Relaxed structures from a DFT study of interstitial Cl in amorphous In-Ga-Zn oxide (In:Ga:Zn = 3:1:1)

They can include metastable forms and reference structures, such as a clean host or a free molecule. Learned potentials proposed many of the starting structures, and made any amorphous part.

A periodic cell (ClGa14In42O98Zn14, charge -1), relaxed in r2SCAN:
169
Lattice="13.0672 0 0 0 13.0672 0 0 0 13.0672" pbc="T T T"
Ga 5.437 2.03 0.215
O 3.687 5.372 0.187
O 6.584 9.249 0.315
Ga 0.069 8.616 0.41
Ga 12.549 3.786 0.486
O 0.237 10.394 0.476
O 6.966 2.881 0.779
O 1.212 3.048 0.799
O 6.706 6.452 0.87
O 11.93 1.973 0.996
In 2.578 7.13 1.134
In 8.037 8.07 1.175
O 9.323 1.114 1.271
Zn 4.224 12.42 1.332
O 2.474 0.233 1.431
In 4.829 9.557 1.361
O 5.552 0.716 1.457
O 9.246 4.277 1.487
In 9.823 11.217 1.46
In 2.881 3.936 1.642
In 7.255 4.704 1.68
In 0.436 12.217 1.666
O 9.772 9.148 1.763
O 11.933 4.908 1.869
O 0.601 7.887 1.966
In 7.474 0.797 2.143
O 11.383 12.369 2.161
Ga 10.921 1.109 2.271
O 7.967 11.778 2.253
O 2.138 5.642 2.517
O 3.274 8.548 2.651
O 4.874 11.142 2.688
Ga 10.166 5.22 2.762
O 8.734 6.71 2.807
O 6.839 8.777 3.003
O 3.646 2.73 3.126
In 0.15 6.129 3.118
Zn 1.355 9.264 3.152
O 0.456 0.679 3.336
O 1.131 11.102 3.3
Ga 7.413 10.478 3.449
In 2.529 0.991 3.453
O 6.495 4.824 3.538
In 9.833 8.281 3.752
O 10.939 1.94 3.882
O 11.178 6.542 3.898
O 7.547 1.535 4.044
In 6.919 6.834 4.219
O 9.122 10.197 4.268
O 9.509 4.415 4.373
In 12.92 2.387 4.523
O 0.201 4.512 4.546
O 1.101 7.651 4.49
In 4.37 11.202 4.644
Zn 0.215 12.139 4.655
In 3.162 7.818 4.755
Cl 11.909 9.487 4.758
Zn 4.141 2.983 4.931
In 7.529 3.586 4.909
O 6.519 11.182 4.947
O 3.631 0.022 4.956
O 4.981 7.003 4.951
Zn 7.135 0.045 5.175
O 1.77 2.01 5.32
O 11.649 12.773 5.532
In 11.108 5.041 5.572
O 3.244 9.763 5.551
O 8.027 7.992 5.656
In 10.203 11.186 5.788
In 10.202 1.459 5.875
O 5.766 2.778 5.885
O 8.941 12.857 5.955
O 6.964 5.416 6.109
Zn 0.059 7.973 6.098
O 11.689 3.07 6.212
O 3.385 4.219 6.177
In 1.409 5.014 6.212
Zn 7.154 9.663 6.254
O 1.056 11.938 6.44
In 4.849 5.771 6.62
O 12.636 6.153 6.64
O 8.338 2.595 6.714
O 2.65 6.716 6.663
In 2.408 0.582 6.773
O 6.481 0.122 7.064
Ga 6.535 1.979 7.323
O 9.891 5.595 7.296
In 2.309 10.386 7.333
O 8.678 10.392 7.259
In 7.909 6.735 7.415
O 5.704 10.099 7.472
O 0.77 8.992 7.578
O 11.245 10.953 7.624
In 12.415 12.664 7.619
Zn 8.198 12.277 7.696
O 10.948 1.128 7.909
Zn 8.891 4.046 7.862
Zn 5.245 11.938 7.926
O 3.332 12.062 7.915
O 3.662 1.864 7.995
Zn 12.329 2.606 8.017
O 0.709 1.19 8.106
Ga 3.278 3.662 8.113
O 1.479 4.087 8.136
O 5.691 7.221 8.138
O 11.11 8.268 8.15
Zn 1.868 7.372 8.331
O 4.711 4.755 8.453
In 11.628 6.236 8.501
Ga 9.587 9.315 8.464
Ga 5.034 8.881 8.644
O 3.173 8.785 8.77
In 12.394 9.786 8.905
O 8.428 7.985 8.996
O 6.346 2.158 9.131
O 7.494 5.269 9.126
O 11.978 4.062 9.3
O 8.602 12.815 9.435
Zn 9.829 1.293 9.498
O 9.413 3.182 9.476
O 0.528 6.538 9.491
Ga 5.56 5.952 9.644
O 0.214 11.768 9.557
Zn 1.19 0.483 9.845
O 5.319 12.526 9.803
In 4.326 1.442 9.906
O 10.035 10.165 10.051
In 0.852 3.957 10.209
O 2.987 3.429 10.35
O 5.141 9.599 10.396
In 7.369 3.463 10.462
O 10.727 6.136 10.455
Ga 10.507 4.217 10.62
O 3.918 6.468 10.684
In 8.549 6.567 10.68
In 7.048 0.178 10.816
O 10.735 0.18 10.844
O 6.53 7.224 10.871
O 12.545 9.224 10.902
Ga 9.577 11.771 10.909
O 2.812 0.318 10.98
O 2.321 10.3 11.017
O 0.551 1.977 11.055
In 3.061 8.381 11.063
In 4.007 11.477 11.052
O 5.662 4.588 11.244
In 12.779 6.757 11.399
In 6.996 9.437 11.395
O 8.247 1.784 11.479
O 7.796 11.396 11.515
O 5.524 1.381 11.607
O 8.761 4.646 11.627
In 0.48 11.058 11.559
Ga 3.866 4.314 11.687
In 10.587 9.139 11.881
O 0.19 4.835 12.042
In 11.917 1.192 12.109
O 11.056 3.225 12.097
O 8.743 8.206 12.063
O 1.405 7.7 12.414
In 5.334 6.627 12.463
O 10.394 11.094 12.546
In 1.991 1.412 12.71
O 0.398 12.9 12.685
O 11.656 7.684 12.922
O 3.77 2.794 13.026
In 9.133 2.838 13.05
O 4.011 8.165 13.028
O 4.386 11.146 13.017

A periodic cell (ClGa14In42O98Zn14, charge -1), relaxed in HSE06:
169
Lattice="13.0672 0 0 0 13.0672 0 0 0 13.0672" pbc="T T T"
Ga 5.474 2.029 0.21
O 3.68 5.353 0.175
Ga 0.074 8.613 0.389
O 6.587 9.287 0.356
Ga 12.55 3.784 0.473
O 0.231 10.391 0.458
O 6.958 2.926 0.79
O 1.222 3.051 0.754
O 6.706 6.461 0.85
O 11.942 1.976 0.983
In 2.571 7.121 1.122
In 8.023 8.077 1.186
O 9.322 1.147 1.282
In 4.8 9.568 1.343
Zn 4.236 12.433 1.326
O 2.478 0.238 1.429
O 5.621 0.684 1.409
In 9.835 11.231 1.44
O 9.249 4.301 1.468
In 2.873 3.917 1.637
In 7.27 4.736 1.681
O 9.775 9.17 1.731
In 0.436 12.211 1.654
O 11.947 4.896 1.867
O 0.591 7.872 1.944
O 11.386 12.384 2.125
In 7.502 0.776 2.165
Ga 10.933 1.122 2.26
O 8.024 11.769 2.317
O 2.125 5.625 2.473
O 3.269 8.53 2.639
O 4.818 11.129 2.675
Ga 10.178 5.214 2.755
O 8.777 6.734 2.799
O 6.876 8.759 3.028
O 3.617 2.727 3.133
In 0.168 6.111 3.114
Zn 1.362 9.252 3.127
O 0.464 0.683 3.335
O 1.1 11.089 3.272
In 2.526 0.979 3.452
O 6.563 4.863 3.547
Ga 7.482 10.437 3.491
In 9.947 8.281 3.651
O 10.967 1.917 3.887
O 11.212 6.532 3.885
O 7.544 1.533 4.043
In 6.928 6.858 4.251
O 9.166 10.112 4.312
O 9.531 4.415 4.364
In 12.936 2.391 4.527
O 1.125 7.639 4.469
O 0.229 4.507 4.558
In 4.388 11.206 4.63
Zn 0.215 12.134 4.644
In 3.174 7.82 4.75
Cl 11.941 9.483 4.763
O 3.622 0.005 4.94
Zn 4.114 2.977 4.949
In 7.529 3.589 4.914
O 4.958 6.947 4.934
O 6.53 11.17 4.934
Zn 7.155 0.038 5.185
O 1.777 1.991 5.318
O 3.28 9.762 5.539
O 11.644 12.743 5.533
In 11.107 5.034 5.574
O 7.911 7.979 5.745
In 10.212 11.156 5.812
In 10.224 1.43 5.865
O 5.765 2.759 5.869
O 8.961 12.836 5.952
O 6.95 5.382 6.143
Zn 0.094 7.953 6.086
O 11.691 3.061 6.197
O 3.373 4.226 6.193
In 1.403 5.024 6.237
Zn 7.131 9.668 6.306
O 1.063 11.941 6.428
In 4.847 5.768 6.629
O 12.621 6.147 6.639
O 8.344 2.589 6.696
O 2.625 6.726 6.66
In 2.404 0.578 6.77
O 6.496 0.125 7.07
Ga 6.545 1.982 7.312
O 9.893 5.585 7.291
In 2.323 10.39 7.302
O 8.689 10.389 7.279
In 7.877 6.712 7.445
O 5.697 10.119 7.518
O 0.776 9.017 7.555
O 11.265 10.957 7.631
In 12.428 12.658 7.607
Zn 8.213 12.277 7.702
O 10.954 1.115 7.897
Zn 8.901 4.033 7.856
Zn 5.239 11.959 7.939
O 3.327 12.068 7.888
O 3.632 1.87 8.013
Zn 12.323 2.602 8.008
O 0.705 1.18 8.095
Ga 3.27 3.668 8.117
O 1.477 4.102 8.159
O 5.669 7.231 8.152
O 11.104 8.278 8.168
Zn 1.871 7.403 8.336
O 4.679 4.78 8.463
In 11.611 6.248 8.499
Ga 9.573 9.295 8.485
Ga 5.024 8.89 8.67
O 3.166 8.824 8.769
In 12.405 9.78 8.89
O 8.437 7.952 9.006
O 6.336 2.18 9.113
O 7.472 5.273 9.144
O 11.982 4.052 9.305
O 8.587 12.831 9.444
Zn 9.837 1.289 9.489
O 9.408 3.178 9.477
O 0.487 6.597 9.474
O 0.214 11.773 9.56
Ga 5.538 5.972 9.654
Zn 1.186 0.475 9.841
O 5.304 12.543 9.819
In 4.323 1.447 9.903
O 9.991 10.169 10.059
In 0.841 3.922 10.219
O 2.971 3.425 10.379
O 10.716 6.126 10.445
O 5.143 9.61 10.42
In 7.359 3.476 10.451
Ga 10.501 4.216 10.617
O 3.927 6.533 10.674
In 8.535 6.571 10.697
In 7.038 0.197 10.817
O 10.701 0.193 10.876
O 6.529 7.232 10.894
O 12.525 9.267 10.887
Ga 9.55 11.777 10.91
O 2.814 0.329 10.984
O 2.328 10.31 11.039
O 0.539 1.96 11.056
In 3.075 8.406 11.081
In 4.003 11.489 11.058
O 5.641 4.595 11.242
In 12.778 6.748 11.385
In 6.981 9.448 11.438
O 8.206 1.811 11.495
O 7.766 11.415 11.509
O 5.521 1.412 11.589
O 8.752 4.649 11.614
In 0.48 11.058 11.55
Ga 3.878 4.246 11.725
In 10.576 9.148 11.864
O 0.171 4.831 12.018
In 11.914 1.191 12.109
O 11.038 3.219 12.096
O 8.733 8.22 12.073
O 1.405 7.699 12.4
In 5.317 6.604 12.455
O 10.361 11.088 12.538
In 1.986 1.396 12.709
O 0.395 12.896 12.683
O 11.663 7.699 12.88
In 9.114 2.856 13.046
O 4.015 8.149 13.041
O 4.375 11.151 13.01
O 3.789 2.768 13.055

A periodic cell (Ga14In42O98Zn14), relaxed in r2SCAN:
168
Lattice="13.0672 0 0 0 13.0672 0 0 0 13.0672" pbc="T T T"
O 3.784 2.765 0.001
O 3.616 5.356 0.139
Ga 5.467 2.021 0.19
Ga 0.043 8.632 0.334
Ga 12.557 3.782 0.459
O 6.581 9.462 0.474
O 0.262 10.4 0.469
O 6.977 2.874 0.806
O 1.225 3.061 0.802
O 6.637 6.509 0.878
O 11.944 1.978 0.972
In 2.513 7.11 1.057
O 9.338 1.108 1.214
In 4.632 9.526 1.248
In 7.996 8.12 1.272
Zn 4.245 12.436 1.305
O 5.613 0.662 1.391
O 9.243 4.266 1.448
O 2.496 0.216 1.453
In 9.774 11.251 1.484
In 7.266 4.756 1.639
In 2.882 3.964 1.657
In 0.409 12.219 1.673
O 11.937 4.899 1.833
O 0.546 7.846 1.88
In 7.505 0.882 2.133
Ga 10.923 1.123 2.236
O 9.572 9.301 2.188
O 11.359 12.379 2.152
O 7.98 11.832 2.409
O 2.151 5.683 2.541
O 3.167 8.579 2.555
Ga 10.164 5.206 2.72
O 4.991 11.074 2.691
O 8.723 6.681 2.785
O 6.781 8.741 3.049
O 3.686 2.757 3.114
In 0.135 6.133 3.096
Zn 1.169 9.242 3.107
Ga 6.819 10.568 3.057
O 0.464 0.678 3.32
O 1.007 11.062 3.304
In 2.53 1.049 3.438
O 6.486 4.789 3.501
O 10.949 1.907 3.87
O 11.192 6.483 3.866
In 9.817 8.153 3.97
O 7.623 1.51 4.059
In 6.859 6.818 4.191
O 9.52 4.406 4.345
In 12.919 2.383 4.517
O 0.195 4.508 4.534
O 0.93 7.776 4.473
In 3.052 7.846 4.67
In 4.4 11.243 4.724
Zn 0.27 12.161 4.672
O 3.654 0.05 4.892
Zn 4.235 3.064 4.89
In 7.568 3.585 4.869
O 4.902 7.033 4.867
O 6.566 11.114 4.867
O 11.188 9.269 5.068
Zn 7.283 12.995 5.094
O 1.756 2.004 5.304
In 11.156 5.027 5.518
O 8.147 8.009 5.513
O 3.251 9.771 5.484
O 11.734 12.747 5.586
In 10.232 1.34 5.825
O 9.08 12.627 5.831
O 5.827 2.802 5.876
Zn 12.682 8.216 5.922
In 10.488 11.027 5.893
O 6.931 5.486 6.037
O 3.367 4.25 6.117
O 11.658 3.054 6.202
In 1.378 5.088 6.194
Zn 7.186 9.636 6.172
O 1.08 11.979 6.462
O 8.418 2.506 6.632
In 4.79 5.865 6.585
O 12.607 6.244 6.573
O 2.647 6.76 6.574
In 2.438 0.608 6.748
O 6.612 0.08 6.989
O 8.772 10.299 7.153
Ga 6.608 1.931 7.265
O 9.911 5.556 7.258
In 2.32 10.398 7.266
In 7.935 6.633 7.41
O 0.714 9.051 7.398
O 5.783 10.111 7.432
Zn 8.325 12.19 7.629
Zn 9.25 3.839 7.701
In 12.471 12.711 7.696
O 11.272 11.03 7.819
O 3.435 12.057 7.751
O 10.942 1.136 7.91
Zn 5.338 11.957 7.892
O 3.669 1.892 7.956
Zn 12.329 2.624 7.998
Ga 3.287 3.691 8.019
O 0.743 1.257 8.122
O 1.499 4.163 8.129
O 5.684 7.27 8.092
O 11.147 8.306 8.143
Zn 1.783 7.466 8.17
O 4.695 4.792 8.398
In 11.646 6.269 8.46
Ga 9.592 9.27 8.463
Ga 5.042 8.93 8.609
O 3.163 8.835 8.672
O 8.477 7.893 8.94
In 12.498 9.766 8.896
O 6.386 2.123 9.07
O 7.387 5.336 9.182
O 11.996 4.096 9.275
O 9.435 3.19 9.443
O 0.489 6.709 9.437
O 8.6 12.779 9.383
Zn 9.82 1.269 9.52
Ga 5.541 6.002 9.589
O 0.301 11.815 9.562
O 5.284 12.561 9.763
Zn 1.224 0.521 9.857
In 4.309 1.476 9.873
O 9.815 10.114 10.089
In 0.871 3.913 10.189
O 2.993 3.385 10.354
In 7.365 3.505 10.37
O 10.717 6.162 10.426
O 5.133 9.647 10.372
Ga 10.507 4.247 10.598
O 3.934 6.507 10.602
In 7.029 0.237 10.719
In 8.504 6.601 10.71
O 10.707 0.13 10.865
O 6.517 7.327 10.899
O 12.493 9.328 10.907
Ga 9.496 11.758 10.932
O 2.83 0.328 10.994
In 3.028 8.362 10.965
O 2.307 10.285 10.955
In 3.985 11.477 11.003
O 0.546 1.973 11.07
O 5.643 4.59 11.274
O 8.257 1.816 11.399
In 12.746 6.731 11.364
O 5.538 1.465 11.55
In 6.94 9.49 11.503
O 7.708 11.477 11.542
O 8.757 4.658 11.592
In 0.506 11.094 11.561
Ga 3.873 4.213 11.714
In 10.536 9.125 11.822
O 0.202 4.826 12.002
In 11.899 1.184 12.094
O 11.053 3.226 12.06
O 8.691 8.219 12.188
O 1.368 7.706 12.34
In 5.304 6.562 12.409
O 10.288 11.04 12.583
In 1.991 1.405 12.734
O 0.396 12.915 12.703
O 11.618 7.702 12.877
O 3.98 8.117 12.934
In 9.117 2.849 12.994
O 4.23 11.143 13.009
